Relaxed structures: I41/a NbO2(100) on Pna21 BeSiN2(100)

1 cell of NbO2(100) on 3 of BeSiN2(100), with [001] along [010]; the film is strained by +2.4% and −4.1% in the plane and +1.4% along its normal. The learned potential PET-MAD placed the film on the substrate, for up to three pairs of terminations. DFT then relaxed up to 6 Å on each side of the interface, with the rest of the substrate held and the rest of the film rigid, and the same atoms of each slab alone.

The strained slab of I41/a NbO2(100) alone (64 Nb and 128 O atoms), relaxed in r2SCAN+rVV10:
192
Lattice="0 5.7387 0 -14.0166 0 0 0 0 40.32" pbc="T T F"
O -7.322 0.723 6.615
O -0.315 0.765 6.619
O -0.309 3.576 6.631
O -7.318 3.652 6.628
O -12.326 2.196 7.812
O -9.332 2.203 7.766
Nb -7.136 2.184 7.766
O -5.16 2.191 7.754
O -2.475 2.185 7.775
O -12.168 5.034 7.757
O -9.483 5.04 7.774
O -5.317 5.029 7.809
O -2.324 5.022 7.767
Nb -0.128 5.043 7.77
Nb -0.51 2.159 7.911
Nb -7.518 5.069 7.909
Nb -3.82 0.6 8.078
Nb -10.828 0.887 8.077
Nb -10.826 3.489 8.229
Nb -3.818 3.736 8.227
O -0.311 0.716 9.274
O -7.321 0.774 9.268
O -7.32 3.603 9.29
O -0.317 3.625 9.292
O -10.806 0.732 9.927
O -3.8 0.748 9.928
O -10.814 3.594 10.061
O -3.806 3.628 10.06
O -12.888 2.177 11.398
O -8.884 2.187 11.401
O -5.742 2.179 11.379
O -1.722 2.172 11.376
Nb -7.306 3.478 11.388
Nb -0.297 3.755 11.392
O -12.747 5.047 11.384
O -1.878 5.047 11.411
O -8.727 5.058 11.37
O -5.884 5.057 11.399
Nb -10.911 2.029 11.534
Nb -3.697 2.063 11.518
Nb -10.704 5.159 11.518
Nb -3.903 5.189 11.535
Nb -0.298 0.633 11.608
Nb -7.31 0.859 11.614
O -10.798 3.608 12.892
O -3.802 3.602 12.897
O -10.806 0.697 13.049
O -3.803 0.783 13.043
O -0.32 3.585 13.404
O -7.324 3.666 13.399
O -7.335 0.755 13.555
O -0.301 0.761 13.552
Nb -10.826 3.476 14.828
Nb -3.838 3.788 14.834
O -5.27 2.205 14.944
O -2.397 2.198 14.948
O -12.403 2.175 14.957
O -9.257 2.164 14.954
Nb -7.215 2.334 14.967
Nb -0.463 2.315 14.968
Nb -7.459 4.927 14.967
Nb -0.19 4.913 14.963
O -12.267 5.056 14.952
O -9.397 5.06 14.955
O -5.398 5.098 14.953
O -2.243 5.092 14.953
Nb -3.823 0.634 15.065
Nb -10.84 0.892 15.065
O -7.32 0.75 16.371
O -0.313 0.763 16.37
O -0.328 3.591 16.529
O -7.312 3.667 16.536
O -3.814 3.57 16.848
O -10.792 3.646 16.855
O -10.804 0.73 17.011
O -3.806 0.741 17.015
Nb -0.277 0.591 18.318
Nb -7.296 0.856 18.319
O -8.879 2.15 18.433
O -5.725 2.14 18.43
O -12.868 2.175 18.431
O -1.721 2.171 18.426
Nb -10.926 2.324 18.418
Nb -3.656 2.301 18.415
Nb -10.654 4.919 18.415
Nb -3.899 4.897 18.417
O -8.723 5.037 18.44
O -5.848 5.036 18.441
O -12.735 5.064 18.426
O -1.866 5.073 18.428
Nb -7.281 3.442 18.55
Nb -0.292 3.746 18.554
O -10.81 0.733 19.833
O -3.789 0.739 19.828
O -3.798 3.567 19.985
O -10.812 3.652 19.98
O -7.328 0.716 20.34
O -0.316 0.797 20.336
O -7.31 3.63 20.488
O -0.326 3.624 20.491
Nb -3.818 0.607 21.764
Nb -10.846 0.919 21.77
Nb -7.198 2.044 21.9
Nb -0.451 2.058 21.903
O -12.406 2.229 21.889
O -9.251 2.223 21.889
O -5.259 2.186 21.888
O -2.389 2.191 21.892
O -5.395 5.044 21.894
O -2.249 5.034 21.891
O -12.278 5.075 21.88
O -9.405 5.068 21.885
Nb -7.471 5.184 21.905
Nb -0.207 5.203 21.903
Nb -10.832 3.503 22.001
Nb -3.832 3.762 22.001
O -7.322 3.632 23.307
O -0.312 3.62 23.307
O -7.337 0.722 23.466
O -0.304 0.797 23.473
O -10.822 0.701 23.785
O -3.784 0.776 23.791
O -3.795 3.599 23.947
O -10.814 3.611 23.951
Nb -7.286 3.46 25.255
Nb -0.288 3.725 25.255
Nb -10.908 2.027 25.354
Nb -3.646 2.05 25.351
O -12.857 2.166 25.377
O -8.874 2.203 25.365
O -5.726 2.194 25.363
O -1.715 2.168 25.377
O -12.733 5.009 25.367
O -8.729 5.041 25.363
O -5.859 5.045 25.367
O -1.87 5.019 25.369
Nb -10.665 5.17 25.351
Nb -3.917 5.193 25.354
Nb -0.272 0.573 25.487
Nb -7.3 0.877 25.491
O -10.798 3.608 26.765
O -3.802 3.602 26.77
O -10.806 0.697 26.921
O -3.803 0.783 26.916
O -0.32 3.585 27.276
O -7.324 3.666 27.272
O -7.335 0.755 27.427
O -0.301 0.761 27.425
Nb -10.832 3.509 28.705
Nb -3.825 3.731 28.714
Nb -0.43 2.313 28.776
Nb -7.234 2.352 28.796
Nb -7.438 4.929 28.774
Nb -0.223 4.895 28.796
Nb -3.828 0.6 28.912
Nb -10.835 0.898 28.918
O -12.401 2.184 28.909
O -9.256 2.181 28.921
O -5.235 2.195 28.948
O -2.425 2.186 28.943
O -12.239 5.043 28.947
O -9.433 5.051 28.946
O -5.397 5.065 28.905
O -2.246 5.066 28.913
O -7.326 0.75 30.228
O -0.314 0.753 30.226
O -0.33 3.535 30.392
O -7.341 3.712 30.39
O -3.807 0.734 31.045
O -10.809 0.769 31.047
O -10.819 3.599 31.068
O -3.806 3.65 31.06
Nb -0.296 0.633 32.054
Nb -7.304 0.881 32.053
Nb -7.305 3.457 32.223
Nb -0.296 3.797 32.223
Nb -3.59 2.198 32.427
Nb -10.599 5.045 32.44
O -8.775 2.148 32.639
O -12.977 2.183 32.6
Nb -11.011 2.189 32.554
O -5.82 2.153 32.586
O -1.636 2.185 32.57
O -12.831 5.101 32.597
O -8.644 5.071 32.576
O -5.969 5.072 32.602
Nb -4.002 5.057 32.559
O -1.768 5.105 32.64
O -10.81 0.725 33.72
O -3.803 0.784 33.718
O -10.804 3.641 33.732
O -3.799 3.599 33.726
